Relaxed structures from a DFT study of interstitial Ag in SiC (P63mc)

They can include metastable forms and reference structures, such as a clean host or a free molecule. Learned potentials proposed many of the starting structures, and made any amorphous part.

The perfect supercell (80 C and 80 Si atoms), relaxed in HSE06:
160
Lattice="-6.1455 10.6444 0 7.6819 -2.6611 -10.0561 -12.2911 -5.3222 0" pbc="T T T"
C -6.146 -5.322 -8.171
C -3.074 -5.322 -8.171
C -7.683 -2.661 -8.171
C -4.61 -2.661 -8.171
C -1.537 -2.661 -8.171
C 1.536 -2.661 -8.171
C 4.608 -2.661 -8.171
C -9.219 0.001 -8.171
C -6.146 0 -8.171
C -3.073 0 -8.171
C -0.001 0.001 -8.171
C 3.072 0 -8.171
C -10.755 2.662 -8.171
C -7.683 2.662 -8.171
C -4.61 2.662 -8.171
C -1.537 2.662 -8.171
C 1.536 2.662 -8.171
C -6.146 5.323 -8.171
C -3.073 5.323 -8.171
C -0.001 5.323 -8.171
Si -4.61 -6.209 -7.541
Si -6.147 -3.548 -7.541
Si -3.074 -3.548 -7.541
Si -0.001 -3.548 -7.541
Si -7.683 -0.887 -7.541
Si -4.61 -0.887 -7.541
Si -1.538 -0.887 -7.541
Si 1.535 -0.887 -7.541
Si 4.608 -0.887 -7.541
Si -9.219 1.775 -7.541
Si -6.147 1.775 -7.541
Si -3.074 1.775 -7.541
Si -0.001 1.775 -7.541
Si 3.072 1.775 -7.541
Si -7.683 4.436 -7.541
Si -4.61 4.436 -7.541
Si -1.538 4.436 -7.541
Si 1.535 4.436 -7.541
Si -3.074 7.097 -7.541
Si -0.001 7.097 -7.541
C -7.683 -6.209 -5.65
C -9.22 -3.547 -5.65
C -6.147 -3.547 -5.65
C -3.074 -3.547 -5.65
C -10.756 -0.886 -5.65
C -7.683 -0.886 -5.65
C -4.611 -0.886 -5.65
C -1.538 -0.886 -5.65
C 1.535 -0.886 -5.65
C -12.293 1.775 -5.65
C -9.22 1.775 -5.65
C -6.147 1.775 -5.65
C -3.074 1.775 -5.65
C -0.002 1.775 -5.65
C -10.756 4.436 -5.65
C -7.683 4.436 -5.65
C -4.611 4.436 -5.65
C -1.538 4.436 -5.65
C -6.147 7.097 -5.65
C -3.074 7.097 -5.65
Si -6.146 -5.322 -5.028
Si -7.683 -2.661 -5.028
Si -4.61 -2.661 -5.028
Si -1.537 -2.661 -5.028
Si -9.219 0.001 -5.028
Si -6.146 0.001 -5.028
Si -3.074 0.001 -5.028
Si -0.001 0.001 -5.028
Si 3.072 0.001 -5.028
Si -10.756 2.662 -5.028
Si -7.683 2.662 -5.028
Si -4.61 2.662 -5.028
Si -1.537 2.662 -5.028
Si 1.535 2.662 -5.028
Si -9.219 5.323 -5.028
Si -6.146 5.323 -5.028
Si -3.074 5.323 -5.028
Si -0.001 5.323 -5.028
Si -4.61 7.984 -5.028
Si -1.537 7.984 -5.028
C -9.219 -5.323 -3.142
C -10.755 -2.662 -3.142
C -7.683 -2.662 -3.142
C -4.61 -2.662 -3.142
C -12.292 0 -3.142
C -9.219 0 -3.142
C -6.146 0 -3.142
C -3.073 0 -3.142
C -0.001 0 -3.142
C -13.828 2.661 -3.142
C -10.755 2.661 -3.142
C -7.683 2.661 -3.142
C -4.61 2.661 -3.142
C -1.537 2.661 -3.142
C -12.292 5.322 -3.142
C -9.219 5.322 -3.142
C -6.146 5.322 -3.142
C -3.073 5.322 -3.142
C -7.683 7.983 -3.142
C -4.61 7.983 -3.142
Si -10.755 -4.436 -2.513
Si -7.682 -4.436 -2.513
Si -12.291 -1.775 -2.513
Si -9.218 -1.775 -2.513
Si -6.146 -1.775 -2.513
Si -3.073 -1.775 -2.513
Si -13.828 0.886 -2.513
Si -10.755 0.886 -2.513
Si -7.682 0.886 -2.513
Si -4.609 0.886 -2.513
Si -1.536 0.886 -2.513
Si -15.364 3.547 -2.513
Si -12.291 3.547 -2.513
Si -9.218 3.547 -2.513
Si -6.146 3.547 -2.513
Si -3.073 3.547 -2.513
Si -10.755 6.209 -2.513
Si -7.682 6.209 -2.513
Si -4.609 6.209 -2.513
Si -6.146 8.87 -2.513
C -10.754 -4.436 -0.622
C -12.291 -1.774 -0.622
C -9.218 -1.774 -0.622
C -6.145 -1.774 -0.622
C -13.827 0.887 -0.622
C -10.754 0.887 -0.622
C -7.682 0.887 -0.622
C -4.609 0.887 -0.622
C -1.536 0.887 -0.622
C -15.364 3.548 -0.622
C -12.291 3.548 -0.622
C -9.218 3.548 -0.622
C -6.145 3.548 -0.622
C -3.073 3.548 -0.622
C -13.827 6.209 -0.622
C -10.754 6.209 -0.622
C -7.682 6.209 -0.622
C -4.609 6.209 -0.622
C -9.218 8.87 -0.622
C -6.145 8.87 -0.622
Si -10.755 -2.661 0
Si -7.682 -2.661 0
Si -12.291 0 0
Si -9.219 0 0
Si -6.146 0 0
Si -3.073 0 0
Si 0 0 0
Si -13.828 2.661 0
Si -10.755 2.661 0
Si -7.682 2.661 0
Si -4.609 2.661 0
Si -1.537 2.661 0
Si -15.364 5.322 0
Si -12.291 5.322 0
Si -9.219 5.322 0
Si -6.146 5.322 0
Si -3.073 5.322 0
Si -10.755 7.983 0
Si -7.682 7.983 0
Si -4.609 7.983 0

A periodic cell (1 Ag, 80 C and 80 Si atoms, charge +1), relaxed in HSE06:
161
Lattice="-6.1455 10.6444 0 7.6819 -2.6611 -10.0561 -12.2911 -5.3222 0" pbc="T T T"
Si 0.002 -5.304 -10.055
Si -4.603 -2.658 -10.054
Si -3.058 -0.005 -10.053
Si -1.545 2.645 -10.055
Si -4.591 2.655 -10.052
Si -3.092 5.316 -10.055
Si -3.07 -5.252 -10.028
Si 7.586 -2.607 -9.968
Si -6.082 -0.033 -10.025
Si -7.585 2.717 -9.965
Si 3.073 5.211 -9.967
Si -0.07 5.281 -10.032
C -6.143 -5.319 -8.174
C -3.073 -5.307 -8.152
C -7.678 -2.659 -8.173
C -4.611 -2.659 -8.169
C -1.539 -2.658 -8.172
C 1.535 -2.661 -8.174
C 4.608 -2.665 -8.177
C -3.071 -0.002 -8.169
C 0.001 0.001 -8.173
C 3.075 0.002 -8.175
C -4.608 2.658 -8.166
C -1.543 2.657 -8.171
C 1.533 2.663 -8.176
C -6.149 5.323 -8.171
C -3.081 5.317 -8.171
C -0.022 5.309 -8.158
C -9.216 -0.009 -8.128
C -6.128 -0.008 -8.147
C -10.762 2.666 -8.13
C -7.67 2.668 -8.124
Si 1.537 -0.886 -7.551
Si 4.611 -0.888 -7.554
Si -0.005 1.775 -7.55
Si 3.073 1.778 -7.553
Si -3.077 7.091 -7.551
Si -4.611 -6.193 -7.525
Si -6.146 -3.547 -7.54
Si -3.079 -3.54 -7.537
Si -0.004 -3.547 -7.549
Si -7.666 -0.895 -7.522
Si -4.599 -0.892 -7.525
Si -1.537 -0.886 -7.548
Si -9.216 1.776 -7.526
Si -6.129 1.766 -7.518
Si -3.073 1.769 -7.536
Si -4.614 4.434 -7.538
Si -1.553 4.426 -7.531
Si 1.52 4.432 -7.536
Si -7.683 4.453 -7.521
Si -0.012 7.083 -7.537
C -7.676 -6.215 -5.666
C -3.093 -3.554 -5.658
C -9.22 -3.538 -5.665
C -10.756 -0.871 -5.66
C -1.545 -0.891 -5.66
C 1.536 -0.886 -5.661
C -12.28 1.765 -5.661
C -0.001 1.783 -5.662
C -6.157 7.094 -5.661
C -3.067 7.092 -5.663
C -6.153 -3.55 -5.65
C -7.678 -0.886 -5.64
C -4.608 -0.891 -5.639
C -9.213 1.778 -5.646
C -6.14 1.773 -5.636
C -3.073 1.772 -5.645
C -10.758 4.436 -5.643
C -7.685 4.44 -5.639
C -4.613 4.436 -5.647
C -1.542 4.432 -5.644
Si -1.562 -2.673 -5.07
Si -0.008 0.005 -5.063
Si 3.081 0.006 -5.066
Si 1.536 2.685 -5.071
Si -4.611 7.975 -5.064
Si -1.517 7.971 -5.072
Si -6.147 -5.323 -5.029
Si -7.684 -2.659 -5.028
Si -4.62 -2.664 -5.026
Si -9.214 0.006 -5.029
Si -6.142 -0.001 -5.018
Si -3.075 -0.002 -5.026
Si -10.75 2.66 -5.03
Si -7.676 2.664 -5.023
Si -4.606 2.662 -5.022
Si -1.538 2.661 -5.028
Si -9.224 5.321 -5.025
Si -6.148 5.323 -5.026
Si -3.075 5.321 -5.029
Si -0.003 5.321 -5.032
C -9.183 -5.302 -3.19
C -10.751 -2.567 -3.192
C -0.035 0.018 -3.187
C -13.744 2.616 -3.193
C -7.772 7.931 -3.19
C -4.61 7.944 -3.189
C -7.687 -2.655 -3.141
C -4.633 -2.669 -3.142
C -12.284 0.002 -3.148
C -9.21 0.016 -3.146
C -6.146 0.001 -3.137
C -3.081 -0.006 -3.139
C -10.739 2.655 -3.147
C -7.675 2.663 -3.141
C -4.605 2.662 -3.139
C -1.535 2.665 -3.14
C -12.289 5.316 -3.141
C -9.231 5.307 -3.143
C -6.151 5.318 -3.139
C -3.067 5.32 -3.141
Si -10.75 -4.273 -2.62
Si -15.22 3.469 -2.62
Si -6.293 8.784 -2.621
Si -7.667 -4.427 -2.52
Si -12.302 -1.751 -2.514
Si -6.154 -1.77 -2.511
Si -3.115 -1.779 -2.513
Si -9.202 -1.741 -2.513
Si -13.81 0.865 -2.514
Si -10.748 0.888 -2.513
Si -7.676 0.895 -2.512
Si -4.613 0.888 -2.511
Si -1.552 0.892 -2.521
Si -12.253 3.545 -2.513
Si -9.212 3.538 -2.512
Si -6.143 3.544 -2.512
Si -3.071 3.547 -2.512
Si -10.758 6.203 -2.511
Si -7.704 6.175 -2.513
Si -4.609 6.192 -2.521
Ag -16.906 4.431 -1.463
C -10.748 -4.311 -0.559
C -12.294 -1.759 -0.624
C -9.212 -1.751 -0.623
C -6.151 -1.768 -0.622
C -13.814 0.877 -0.625
C -10.751 0.887 -0.623
C -7.679 0.893 -0.623
C -4.616 0.889 -0.623
C -1.567 0.902 -0.625
C -15.252 3.489 -0.557
C -12.266 3.542 -0.622
C -9.213 3.539 -0.623
C -6.144 3.542 -0.623
C -3.072 3.548 -0.623
C -13.795 6.227 -0.623
C -10.752 6.205 -0.622
C -7.699 6.187 -0.625
C -4.609 6.174 -0.625
C -6.26 8.802 -0.556
C -9.247 8.862 -0.625
Si -13.83 -2.646 -0.001
Si -15.351 -0.01 -0.001
Si -9.212 0.015 0
Si -6.149 0.004 -0.002
Si -3.095 -0.006 -0.003
Si -7.678 2.66 -0.001
Si -4.609 2.661 -0.002
Si -6.159 5.307 -0.003

The perfect supercell (80 C and 80 Si atoms), relaxed in DD-r2SCAN (15.1% exact exchange):
160
Lattice="-6.1389 10.6328 0 7.6736 -2.6582 -10.0475 -12.2777 -5.3164 0" pbc="T T T"
C -6.14 -5.316 -8.164
C -3.07 -5.316 -8.164
C -7.674 -2.658 -8.164
C -4.605 -2.658 -8.164
C -1.535 -2.658 -8.164
C 1.534 -2.658 -8.164
C 4.603 -2.658 -8.164
C -9.209 0 -8.164
C -6.14 0 -8.164
C -3.07 0 -8.164
C -0.001 0 -8.164
C 3.069 0 -8.164
C -10.744 2.659 -8.164
C -7.674 2.659 -8.164
C -4.605 2.659 -8.164
C -1.535 2.659 -8.164
C 1.534 2.659 -8.164
C -6.14 5.317 -8.164
C -3.07 5.317 -8.164
C -0.001 5.317 -8.164
Si -4.605 -6.202 -7.535
Si -6.14 -3.544 -7.535
Si -3.071 -3.544 -7.535
Si -0.001 -3.544 -7.535
Si -7.675 -0.886 -7.535
Si -4.605 -0.886 -7.535
Si -1.536 -0.886 -7.535
Si 1.534 -0.886 -7.535
Si 4.603 -0.886 -7.535
Si -9.209 1.773 -7.535
Si -6.14 1.773 -7.535
Si -3.071 1.773 -7.535
Si -0.001 1.773 -7.535
Si 3.068 1.773 -7.535
Si -7.675 4.431 -7.535
Si -4.605 4.431 -7.535
Si -1.536 4.431 -7.535
Si 1.534 4.431 -7.535
Si -3.071 7.089 -7.535
Si -0.001 7.089 -7.535
C -7.675 -6.202 -5.645
C -9.21 -3.544 -5.645
C -6.14 -3.544 -5.645
C -3.071 -3.544 -5.645
C -10.745 -0.885 -5.645
C -7.675 -0.885 -5.645
C -4.606 -0.885 -5.645
C -1.536 -0.885 -5.645
C 1.533 -0.885 -5.645
C -12.279 1.773 -5.645
C -9.21 1.773 -5.645
C -6.14 1.773 -5.645
C -3.071 1.773 -5.645
C -0.002 1.773 -5.645
C -10.745 4.431 -5.645
C -7.675 4.431 -5.645
C -4.606 4.431 -5.645
C -1.536 4.431 -5.645
C -6.14 7.089 -5.645
C -3.071 7.089 -5.645
Si -6.14 -5.316 -5.024
Si -7.674 -2.658 -5.024
Si -4.605 -2.658 -5.024
Si -1.536 -2.658 -5.024
Si -9.209 0.001 -5.024
Si -6.14 0.001 -5.024
Si -3.07 0.001 -5.024
Si -0.001 0.001 -5.024
Si 3.069 0.001 -5.024
Si -10.744 2.659 -5.024
Si -7.675 2.659 -5.024
Si -4.605 2.659 -5.024
Si -1.536 2.659 -5.024
Si 1.534 2.659 -5.024
Si -9.209 5.317 -5.024
Si -6.14 5.317 -5.024
Si -3.07 5.317 -5.024
Si -0.001 5.317 -5.024
Si -4.605 7.975 -5.024
Si -1.536 7.975 -5.024
C -9.209 -5.317 -3.14
C -10.744 -2.659 -3.14
C -7.674 -2.659 -3.14
C -4.605 -2.659 -3.14
C -12.278 0 -3.14
C -9.209 0 -3.14
C -6.14 0 -3.14
C -3.07 0 -3.14
C -0.001 0 -3.14
C -13.813 2.658 -3.14
C -10.744 2.658 -3.14
C -7.674 2.658 -3.14
C -4.605 2.658 -3.14
C -1.535 2.658 -3.14
C -12.278 5.316 -3.14
C -9.209 5.316 -3.14
C -6.14 5.316 -3.14
C -3.07 5.316 -3.14
C -7.674 7.974 -3.14
C -4.605 7.974 -3.14
Si -10.743 -4.431 -2.511
Si -7.674 -4.431 -2.511
Si -12.278 -1.773 -2.511
Si -9.208 -1.773 -2.511
Si -6.139 -1.773 -2.511
Si -3.07 -1.773 -2.511
Si -13.813 0.885 -2.511
Si -10.743 0.885 -2.511
Si -7.674 0.885 -2.511
Si -4.604 0.885 -2.511
Si -1.535 0.885 -2.511
Si -15.347 3.544 -2.511
Si -12.278 3.544 -2.511
Si -9.208 3.544 -2.511
Si -6.139 3.544 -2.511
Si -3.069 3.544 -2.511
Si -10.743 6.202 -2.511
Si -7.674 6.202 -2.511
Si -4.604 6.202 -2.511
Si -6.139 8.86 -2.511
C -10.743 -4.431 -0.621
C -12.277 -1.772 -0.621
C -9.208 -1.772 -0.622
C -6.139 -1.772 -0.622
C -13.812 0.886 -0.621
C -10.743 0.886 -0.621
C -7.673 0.886 -0.621
C -4.604 0.886 -0.621
C -1.534 0.886 -0.621
C -15.347 3.544 -0.622
C -12.278 3.544 -0.622
C -9.208 3.544 -0.621
C -6.139 3.544 -0.621
C -3.069 3.544 -0.621
C -13.812 6.202 -0.622
C -10.743 6.202 -0.622
C -7.673 6.202 -0.621
C -4.604 6.202 -0.621
C -9.208 8.86 -0.621
C -6.139 8.86 -0.621
Si -10.743 -2.659 0
Si -7.674 -2.659 0
Si -12.278 0 0
Si -9.209 0 0
Si -6.139 0 0
Si -3.07 0 0
Si 0 0 0
Si -13.813 2.658 0
Si -10.743 2.658 0
Si -7.674 2.658 0
Si -4.604 2.658 0
Si -1.535 2.658 0
Si -15.347 5.316 0
Si -12.278 5.316 0
Si -9.209 5.316 0
Si -6.139 5.316 0
Si -3.07 5.316 0
Si -10.743 7.974 0
Si -7.674 7.974 0
Si -4.604 7.974 0

A periodic cell (1 Ag, 80 C and 80 Si atoms, charge +1), relaxed in DD-r2SCAN (15.1% exact exchange):
161
Lattice="-6.1389 10.6328 0 7.6736 -2.6582 -10.0475 -12.2777 -5.3164 0" pbc="T T T"
Si 0.002 -5.298 -10.046
Si -3.067 -5.247 -10.02
Si -4.598 -2.654 -10.045
Si 7.578 -2.604 -9.959
Si -6.075 -0.032 -10.017
Si -3.055 -0.005 -10.045
Si -7.577 2.714 -9.957
Si -4.587 2.652 -10.044
Si 3.069 5.207 -9.958
Si -0.07 5.276 -10.023
C -6.137 -5.313 -8.168
C -7.67 -2.655 -8.167
C -4.605 -2.655 -8.163
C -1.537 -2.655 -8.166
C 1.533 -2.657 -8.168
C 4.602 -2.662 -8.171
C -3.068 -0.001 -8.162
C 0.001 0.002 -8.167
C 3.071 0.002 -8.169
C -4.603 2.656 -8.16
C -1.541 2.655 -8.165
C 1.531 2.661 -8.17
C -6.142 5.318 -8.165
C -3.078 5.312 -8.165
C -0.023 5.304 -8.151
C -3.07 -5.3 -8.146
C -9.206 -0.008 -8.122
C -6.122 -0.007 -8.141
C -10.751 2.664 -8.123
C -7.662 2.665 -8.118
Si -4.606 -6.185 -7.519
Si -6.139 -3.543 -7.534
Si -3.076 -3.535 -7.531
Si -0.004 -3.542 -7.544
Si -7.658 -0.893 -7.516
Si -4.594 -0.891 -7.519
Si -1.536 -0.884 -7.542
Si 1.535 -0.884 -7.546
Si 4.606 -0.886 -7.548
Si -9.206 1.774 -7.52
Si -6.123 1.764 -7.512
Si -3.069 1.768 -7.531
Si -0.005 1.774 -7.545
Si 3.07 1.776 -7.547
Si -7.675 4.449 -7.515
Si -4.609 4.43 -7.532
Si -1.551 4.422 -7.525
Si 1.518 4.428 -7.53
Si -3.073 7.084 -7.546
Si -0.013 7.076 -7.53
C -7.667 -6.208 -5.662
C -9.21 -3.533 -5.661
C -3.089 -3.549 -5.653
C -10.745 -0.87 -5.655
C -1.543 -0.89 -5.656
C 1.534 -0.885 -5.657
C -12.268 1.764 -5.656
C -0.001 1.782 -5.658
C -6.15 7.086 -5.657
C -3.064 7.084 -5.659
C -6.146 -3.546 -5.645
C -7.67 -0.885 -5.636
C -4.604 -0.889 -5.635
C -9.203 1.777 -5.642
C -6.134 1.772 -5.632
C -3.07 1.77 -5.641
C -10.746 4.431 -5.639
C -7.676 4.436 -5.635
C -4.608 4.431 -5.642
C -1.541 4.428 -5.64
Si -1.56 -2.67 -5.065
Si -0.009 0.005 -5.06
Si 3.078 0.006 -5.063
Si 1.534 2.683 -5.067
Si -4.606 7.966 -5.061
Si -1.516 7.963 -5.067
Si -6.14 -5.317 -5.025
Si -7.676 -2.656 -5.024
Si -4.615 -2.66 -5.022
Si -9.204 0.006 -5.025
Si -6.135 0 -5.015
Si -3.072 -0.002 -5.022
Si -10.739 2.658 -5.026
Si -7.668 2.662 -5.019
Si -4.601 2.659 -5.018
Si -1.537 2.659 -5.024
Si -9.214 5.315 -5.021
Si -6.141 5.318 -5.022
Si -3.071 5.316 -5.025
Si -0.003 5.315 -5.028
C -9.171 -5.295 -3.19
C -10.74 -2.565 -3.189
C -0.036 0.019 -3.187
C -13.731 2.615 -3.19
C -7.762 7.924 -3.187
C -4.605 7.934 -3.188
C -7.678 -2.651 -3.139
C -4.627 -2.665 -3.14
C -12.271 0.003 -3.146
C -9.2 0.016 -3.144
C -6.139 0.002 -3.135
C -3.078 -0.005 -3.137
C -10.728 2.653 -3.145
C -7.667 2.661 -3.139
C -4.601 2.659 -3.137
C -1.534 2.663 -3.138
C -12.275 5.311 -3.139
C -9.221 5.302 -3.141
C -6.145 5.313 -3.137
C -3.064 5.315 -3.139
Si -10.738 -4.268 -2.619
Si -15.204 3.467 -2.619
Si -6.285 8.775 -2.62
Si -7.658 -4.421 -2.519
Si -6.147 -1.768 -2.509
Si -3.111 -1.777 -2.512
Si -12.288 -1.748 -2.512
Si -9.192 -1.739 -2.511
Si -13.796 0.865 -2.512
Si -10.736 0.888 -2.511
Si -7.668 0.895 -2.51
Si -4.609 0.888 -2.509
Si -1.551 0.892 -2.52
Si -12.241 3.541 -2.511
Si -9.202 3.535 -2.511
Si -6.136 3.541 -2.51
Si -3.068 3.544 -2.511
Si -10.746 6.197 -2.509
Si -7.695 6.169 -2.511
Si -4.604 6.186 -2.52
Ag -16.888 4.426 -1.466
C -10.737 -4.305 -0.556
C -12.28 -1.756 -0.624
C -6.144 -1.766 -0.622
C -9.202 -1.748 -0.623
C -13.799 0.877 -0.624
C -10.739 0.887 -0.623
C -7.67 0.893 -0.623
C -4.611 0.889 -0.623
C -1.565 0.901 -0.625
C -15.235 3.486 -0.554
C -12.253 3.539 -0.622
C -9.203 3.536 -0.623
C -6.138 3.539 -0.623
C -3.068 3.545 -0.623
C -13.781 6.22 -0.623
C -10.741 6.199 -0.622
C -7.691 6.181 -0.625
C -4.604 6.169 -0.625
C -6.253 8.793 -0.554
C -9.236 8.853 -0.625
Si -13.815 -2.643 -0.001
Si -15.335 -0.01 -0.001
Si -9.202 0.015 0
Si -6.142 0.005 -0.002
Si -3.091 -0.005 -0.004
Si -7.67 2.658 -0.002
Si -4.604 2.659 -0.003
Si -9.217 5.301 0.001
Si -6.152 5.302 -0.003
Si -10.762 7.969 0.001

A periodic cell (1 Ag, 80 C and 80 Si atoms, charge +1), relaxed in r2SCAN:
161
Lattice="-6.1557 10.662 0 7.6947 -2.6655 -10.0772 -12.3115 -5.331 0" pbc="T T T"
Si 0.002 -5.312 -10.076
Si -4.611 -2.661 -10.075
Si -3.063 -0.005 -10.075
Si -4.599 2.66 -10.073
Si -3.097 5.326 -10.076
Si -0.071 5.29 -10.053
Si -3.075 -5.26 -10.049
Si 7.597 -2.611 -9.987
Si -6.091 -0.033 -10.046
Si -7.596 2.722 -9.985
Si 3.078 5.219 -9.986
C -6.153 -5.328 -8.192
C -3.079 -5.314 -8.17
C -7.691 -2.662 -8.191
C -4.618 -2.663 -8.187
C -1.542 -2.662 -8.191
C 1.537 -2.665 -8.192
C 4.615 -2.669 -8.195
C -6.138 -0.007 -8.165
C -3.076 -0.001 -8.187
C 0.001 0.002 -8.192
C 3.08 0.002 -8.194
C -4.616 2.663 -8.184
C -1.546 2.662 -8.189
C 1.535 2.668 -8.195
C -6.159 5.333 -8.189
C -3.086 5.326 -8.189
C -0.023 5.318 -8.175
C -9.232 -0.008 -8.145
C -10.78 2.671 -8.146
C -7.683 2.673 -8.141
Si -6.156 -3.552 -7.556
Si -0.004 -3.552 -7.566
Si -3.084 -3.545 -7.553
Si -1.54 -0.887 -7.565
Si 1.539 -0.887 -7.568
Si 4.619 -0.889 -7.571
Si -3.078 1.773 -7.553
Si -0.005 1.779 -7.567
Si 3.078 1.781 -7.57
Si -4.622 4.442 -7.554
Si 1.522 4.44 -7.552
Si -3.082 7.103 -7.568
Si -0.013 7.095 -7.552
Si -4.618 -6.202 -7.541
Si -7.678 -0.896 -7.538
Si -4.606 -0.893 -7.542
Si -9.231 1.779 -7.542
Si -6.139 1.769 -7.534
Si -1.555 4.434 -7.547
Si -7.696 4.462 -7.537
C -7.688 -6.225 -5.679
C -6.163 -3.555 -5.662
C -3.098 -3.559 -5.67
C -9.236 -3.543 -5.679
C -10.774 -0.873 -5.672
C -7.691 -0.887 -5.652
C -4.616 -0.892 -5.652
C -1.547 -0.892 -5.674
C 1.539 -0.887 -5.675
C -12.302 1.768 -5.673
C -9.228 1.781 -5.658
C -3.078 1.775 -5.658
C -0.001 1.787 -5.676
C -10.776 4.444 -5.655
C -7.698 4.448 -5.651
C -4.621 4.444 -5.659
C -1.545 4.44 -5.657
C -6.167 7.106 -5.675
C -3.072 7.104 -5.677
C -6.151 1.776 -5.649
Si -1.564 -2.677 -5.08
Si -0.009 0.006 -5.076
Si 3.087 0.007 -5.079
Si 1.538 2.69 -5.082
Si -4.618 7.988 -5.077
Si -1.52 7.985 -5.082
Si -6.157 -5.331 -5.039
Si -7.697 -2.663 -5.038
Si -4.627 -2.667 -5.036
Si -9.23 0.006 -5.039
Si -6.152 0 -5.029
Si -3.08 -0.002 -5.037
Si -10.768 2.665 -5.04
Si -7.689 2.669 -5.033
Si -4.614 2.667 -5.033
Si -1.541 2.666 -5.039
Si -9.239 5.33 -5.035
Si -6.158 5.332 -5.037
Si -3.08 5.33 -5.04
Si -0.003 5.33 -5.042
C -9.195 -5.309 -3.201
C -10.769 -2.573 -3.199
C -12.305 0.003 -3.155
C -9.226 0.016 -3.153
C -0.037 0.02 -3.199
C -13.769 2.622 -3.199
C -10.758 2.66 -3.154
C -9.246 5.317 -3.15
C -7.783 7.946 -3.197
C -4.618 7.955 -3.2
C -7.699 -2.658 -3.148
C -4.64 -2.673 -3.15
C -6.156 0.002 -3.145
C -3.087 -0.005 -3.146
C -7.688 2.668 -3.149
C -4.613 2.667 -3.146
C -1.538 2.67 -3.148
C -12.309 5.325 -3.149
C -6.162 5.327 -3.147
C -3.072 5.329 -3.148
Si -10.767 -4.282 -2.629
Si -15.247 3.477 -2.628
Si -6.301 8.8 -2.629
Si -7.679 -4.433 -2.526
Si -12.322 -1.753 -2.519
Si -6.163 -1.773 -2.516
Si -3.119 -1.782 -2.519
Si -9.217 -1.744 -2.519
Si -13.834 0.867 -2.519
Si -10.766 0.89 -2.518
Si -7.689 0.897 -2.518
Si -4.621 0.89 -2.517
Si -1.555 0.895 -2.527
Si -9.227 3.545 -2.518
Si -12.275 3.551 -2.518
Si -6.153 3.55 -2.518
Si -3.077 3.554 -2.518
Si -10.775 6.214 -2.516
Si -7.716 6.186 -2.519
Si -4.617 6.202 -2.527
Ag -16.935 4.438 -1.463
C -10.766 -4.315 -0.556
C -12.314 -1.761 -0.626
C -9.227 -1.753 -0.625
C -6.161 -1.77 -0.624
C -13.836 0.879 -0.626
C -10.769 0.889 -0.625
C -7.692 0.895 -0.625
C -4.623 0.891 -0.625
C -1.57 0.904 -0.627
C -15.275 3.495 -0.554
C -12.286 3.549 -0.624
C -9.228 3.546 -0.625
C -6.155 3.549 -0.625
C -3.077 3.555 -0.625
C -13.818 6.238 -0.625
C -10.77 6.216 -0.624
C -7.712 6.198 -0.627
C -4.617 6.186 -0.627
C -6.272 8.816 -0.553
C -9.262 8.878 -0.627
Si -13.853 -2.65 -0.001
Si -15.376 -0.01 -0.001
Si -9.227 0.015 0
Si -6.159 0.005 -0.002
Si -3.1 -0.006 -0.004
Si -7.691 2.665 -0.001
Si -4.617 2.666 -0.003
Si -9.243 5.316 0.001
Si -6.169 5.316 -0.003
